Relaxed surfaces of WB (I41/amd)

Miller indices refer to the conventional cell with roughly a = 3.1 Å, c = 16.9 Å. A slab's termination, or an adsorbate's site, needn't be the most stable one. Unless it was free, the lattice is the bulk crystal's, which may come from another functional.

A (112) slab (16 B and 16 W atoms), relaxed in RPBE:
32
Lattice="4.4633 0 0 0 8.8104 0 0 0 22.0268" pbc="T T F"
B 3.926 0.694 7.396
B 2.769 5.099 7.396
B 1.723 3.667 7.597
B 0.508 8.072 7.597
W 1.671 1.273 7.724
W 0.56 5.678 7.724
W 3.928 3.055 8.02
W 2.767 7.461 8.02
B 1.701 0.085 9.585
B 0.531 4.49 9.585
W 3.948 0.744 9.777
W 2.746 5.149 9.777
W 1.714 2.499 10.137
W 0.518 6.905 10.137
B 3.928 3.171 10.273
B 2.767 7.576 10.273
B 2.767 3.944 11.754
B 3.928 8.349 11.754
W 1.714 0.21 11.889
W 0.518 4.615 11.889
W 3.948 1.966 12.25
W 2.746 6.371 12.25
B 1.701 2.624 12.442
B 0.531 7.03 12.442
W 2.767 4.059 14.006
W 3.928 8.464 14.006
W 1.671 1.437 14.303
W 0.56 5.842 14.303
B 0.508 3.448 14.43
B 1.723 7.853 14.43
B 3.926 2.016 14.63
B 2.769 6.421 14.63

A (112) slab with N added as an adsorbate (32 B, 1 N and 32 W atoms), relaxed in RPBE with the first 32 atoms held:
65
Lattice="-8.9266 0 0 -4.4633 -8.8104 0 0 0 22.0268" pbc="T T F"
B -9.464 -8.117 6.146
B -5.001 -8.117 6.146
B -10.621 -3.711 6.146
B -6.157 -3.711 6.146
B -7.203 -5.144 6.347
B -2.74 -5.144 6.347
B -8.418 -0.739 6.347
B -3.955 -0.739 6.347
W -11.719 -7.538 6.474
W -7.255 -7.538 6.474
W -8.366 -3.133 6.474
W -3.903 -3.133 6.474
W -9.462 -5.755 6.77
W -4.999 -5.755 6.77
W -6.159 -1.35 6.77
W -1.696 -1.35 6.77
B -11.689 -8.726 8.335
B -7.226 -8.726 8.335
B -8.396 -4.32 8.335
B -3.933 -4.32 8.335
W -9.441 -8.067 8.527
W -4.978 -8.067 8.527
W -10.643 -3.661 8.527
W -6.18 -3.661 8.527
W -11.676 -6.311 8.887
W -7.213 -6.311 8.887
W -8.409 -1.906 8.887
W -3.945 -1.906 8.887
B -9.462 -5.64 9.023
B -4.999 -5.64 9.023
B -6.159 -1.235 9.023
B -1.696 -1.235 9.023
B -10.615 -4.881 10.476
B -6.157 -4.884 10.489
B -5.001 -0.46 10.506
B -0.542 -0.469 10.491
W -11.679 -8.596 10.639
W -7.222 -8.619 10.614
W -8.38 -4.207 10.646
W -3.955 -4.198 10.633
W -4.995 -6.852 11.048
W -9.433 -6.848 11.012
W -1.716 -2.456 10.99
W -6.175 -2.438 10.992
B -11.713 -6.174 11.223
B -7.222 -6.185 11.245
B -8.397 -1.792 11.179
B -3.931 -1.788 11.185
W -10.598 -4.725 12.714
W -0.518 -0.383 12.734
B -3.874 -5.383 12.839
W -6.173 -4.736 12.811
W -4.995 -0.36 12.761
B -8.463 -5.364 13.037
W -8.354 -2.96 13.045
W -3.9 -2.958 13.048
W -11.698 -7.407 13.07
W -7.254 -7.367 13.114
B -7.194 -0.962 13.204
B -2.73 -0.942 13.198
B -9.478 -6.8 13.368
B -6.15 -2.406 13.388
B -1.699 -2.4 13.369
B -4.876 -6.862 13.63
N -6.013 -6.247 14.278

A (112) slab with N added as an adsorbate (32 B, 1 N and 32 W atoms), relaxed in RPBE with the first 32 atoms held:
65
Lattice="-8.9266 0 0 -4.4633 -8.8104 0 0 0 22.0268" pbc="T T F"
B -9.464 -8.117 6.146
B -5.001 -8.117 6.146
B -10.621 -3.711 6.146
B -6.157 -3.711 6.146
B -7.203 -5.144 6.347
B -2.74 -5.144 6.347
B -8.418 -0.739 6.347
B -3.955 -0.739 6.347
W -11.719 -7.538 6.474
W -7.255 -7.538 6.474
W -8.366 -3.133 6.474
W -3.903 -3.133 6.474
W -9.462 -5.755 6.77
W -4.999 -5.755 6.77
W -6.159 -1.35 6.77
W -1.696 -1.35 6.77
B -11.689 -8.726 8.335
B -7.226 -8.726 8.335
B -8.396 -4.32 8.335
B -3.933 -4.32 8.335
W -9.441 -8.067 8.527
W -4.978 -8.067 8.527
W -10.643 -3.661 8.527
W -6.18 -3.661 8.527
W -11.676 -6.311 8.887
W -7.213 -6.311 8.887
W -8.409 -1.906 8.887
W -3.945 -1.906 8.887
B -9.462 -5.64 9.023
B -4.999 -5.64 9.023
B -6.159 -1.235 9.023
B -1.696 -1.235 9.023
B -10.625 -4.861 10.511
B -6.144 -4.874 10.526
B -5.012 -0.466 10.501
B -0.547 -0.466 10.497
W -11.689 -8.612 10.621
W -7.23 -8.599 10.625
W -8.387 -4.194 10.609
W -3.935 -4.185 10.644
W -4.973 -6.854 11.008
W -9.466 -6.829 11.019
W -6.186 -2.452 11.006
W -1.715 -2.45 11.018
B -11.701 -6.183 11.218
B -7.228 -6.191 11.185
B -8.399 -1.787 11.19
B -3.94 -1.782 11.189
W -5.015 -0.356 12.749
W -0.554 -0.353 12.748
W -6.165 -4.759 12.8
W -10.57 -4.713 12.801
W -7.287 -7.389 13.037
W -11.756 -7.293 13.117
W -8.379 -2.976 13.052
W -3.936 -2.932 13.071
B -7.227 -0.919 13.148
B -8.419 -5.371 13.216
B -2.755 -0.949 13.195
B -9.429 -6.829 13.348
B -5.136 -6.881 13.375
B -6.192 -2.356 13.384
B -1.707 -2.356 13.382
B -4.244 -5.374 13.744
N -2.919 -5.49 14.208
